Relaxed crystal structures

Na2SnTe2S (Cmc21), relaxed in r2SCAN+rVV10:
{"group": "Cmc2_1", "cell": {"a": 15.768, "b": 8.024, "c": 6.386}, "sites": [["Na", "8b", 0.1536, 0.174, 0.02], ["Sn", "4a", 0, 0.3528, 0.4356], ["Te", "8b", 0.1516, 0.2168, 0.528], ["S", "4a", 0, 0.3531, 0.0449]]}

Li2SnTe3 (Cmc21), relaxed in r2SCAN+rVV10:
{"group": "Cmc2_1", "cell": {"a": 13.572, "b": 7.788, "c": 7.352}, "sites": [["Li", "8b", 0.1693, 0.157, 0.98], ["Sn", "4a", 0, 0.3282, 0.4973], ["Te", "8b", 0.1682, 0.1732, 0.609], ["Te", "4a", 0, 0.3258, 0.1092]]}

Li2CdSnTe4 (Pmn21), relaxed in r2SCAN+rVV10:
{"group": "Pmn2_1", "cell": {"a": 8.968, "b": 7.836, "c": 7.421}, "sites": [["Li", "4b", 0.2529, 0.3274, 0], ["Cd", "2a", 0, 0.8459, -0.0063], ["Sn", "2a", 0, 0.166, 0.4971], ["Te", "4b", 0.2465, 0.3413, 0.3696], ["Te", "2a", 0, 0.8341, 0.3763], ["Te", "2a", 0, 0.1847, 0.8696]]}

Li2HgSnTe4 (Pmn21), relaxed in r2SCAN+rVV10:
{"group": "Pmn2_1", "cell": {"a": 8.99, "b": 7.796, "c": 7.443}, "sites": [["Li", "4b", 0.2519, 0.3278, 0], ["Hg", "2a", 0, 0.8474, -0.0042], ["Sn", "2a", 0, 0.1648, 0.496], ["Te", "4b", 0.2464, 0.3404, 0.3685], ["Te", "2a", 0, 0.8304, 0.3772], ["Te", "2a", 0, 0.1866, 0.8675]]}

Zn2SnTe4 (Pmn21), relaxed in r2SCAN+rVV10:
{"group": "Pmn2_1", "cell": {"a": 8.534, "b": 7.377, "c": 7.061}, "sites": [["Zn", "4b", 0.251, 0.3313, 0], ["Sn", "2a", 0, 0.176, 0.5029], ["Te", "4b", 0.2758, 0.3329, 0.3757], ["Te", "2a", 0, 0.8292, 0.348], ["Te", "2a", 0, 0.1463, 0.8954]]}

BaCdSnTe4 (Ama2), relaxed in r2SCAN+rVV10:
{"group": "Ama2", "cell": {"a": 12.167, "b": 12.081, "c": 7.292}, "sites": [["Ba", "4a", 0, 0, 0.973], ["Sn", "4b", 0.25, 0.2755, 0.9644], ["Cd", "4b", 0.25, 0.1515, 0.3959], ["Te", "8c", 0.0723, 0.2578, 0.2028], ["Te", "4b", 0.25, 0.9379, 0.2048], ["Te", "4b", 0.25, 0.0807, 0.7576]]}

BaHgSnTe4 (Ama2), relaxed in r2SCAN+rVV10:
{"group": "Ama2", "cell": {"a": 12.158, "b": 12.115, "c": 7.265}, "sites": [["Ba", "4a", 0, 0, 0.973], ["Sn", "4b", 0.25, 0.2765, 0.9597], ["Hg", "4b", 0.25, 0.1557, 0.3989], ["Te", "8c", 0.0719, 0.259, 0.1991], ["Te", "4b", 0.25, 0.9385, 0.1997], ["Te", "4b", 0.25, 0.0802, 0.7557]]}

BaHgSnTe4 (Fdd2), relaxed in r2SCAN+rVV10:
{"group": "Fdd2", "cell": {"a": 24.417, "b": 24.108, "c": 14.454}, "sites": [["Ba", "8a", 0, 0, 0.0031], ["Ba", "8a", 0, 0, 0.5], ["Ba", "16b", 0.2519, 0.0007, 0.0017], ["Sn", "16b", 0.1256, 0.1338, 0.9986], ["Sn", "16b", 0.1243, 0.1834, 0.5452], ["Hg", "16b", 0.1251, 0.1155, 0.249], ["Hg", "16b", 0.1262, 0.0708, 0.7108], ["Te", "16b", 0.1269, 0.9652, 0.1123], ["Te", "16b", 0.1259, 0.0362, 0.8938], ["Te", "16b", 0.1234, 0.964, 0.614], ["Te", "16b", 0.1243, 0.0352, 0.3873], ["Te", "16b", 0.036, 0.1283, 0.1171], ["Te", "16b", 0.2141, 0.1277, 0.1203], ["Te", "16b", 0.0357, 0.1273, 0.6213], ["Te", "16b", 0.2147, 0.1282, 0.6164]]}

BaHgSnTe4 (P4/nbm), relaxed in r2SCAN+rVV10:
{"group": "P4/nbm", "origin": 1, "cell": {"a": 8.572, "c": 7.248}, "sites": [["Ba", "2a", 0, 0, 0], ["Sn", "2c", 0, 0.5, 0], ["Hg", "2d", 0, 0.5, 0.5], ["Te", "8m", 0.1789, 0.6789, 0.2416]]}

BaHgSnTe4 (Ama2), no spin, relaxed in r2SCAN+rVV10:
{"group": "Ama2", "cell": {"a": 12.189, "b": 12.087, "c": 7.149}, "sites": [["Ba", "4a", 0, 0, 0], ["Sn", "4b", 0.25, 0.2651, -0.0043], ["Hg", "4b", 0.25, 0.2448, 0.4922], ["Te", "8c", 0.0696, 0.2559, 0.2332], ["Te", "4b", 0.25, 0.937, 0.2411], ["Te", "4b", 0.25, 0.0763, 0.7696]]}

BaHgSnTe4 (I222), relaxed in r2SCAN+rVV10:
{"group": "I222", "cell": {"a": 8.719, "b": 8.413, "c": 7.104}, "sites": [["Sn", "2a", 0, 0, 0], ["Ba", "2b", 0.5, 0, 0], ["Hg", "2c", 0, 0, 0.5], ["Te", "8k", 0.1813, 0.1819, 0.2394]]}
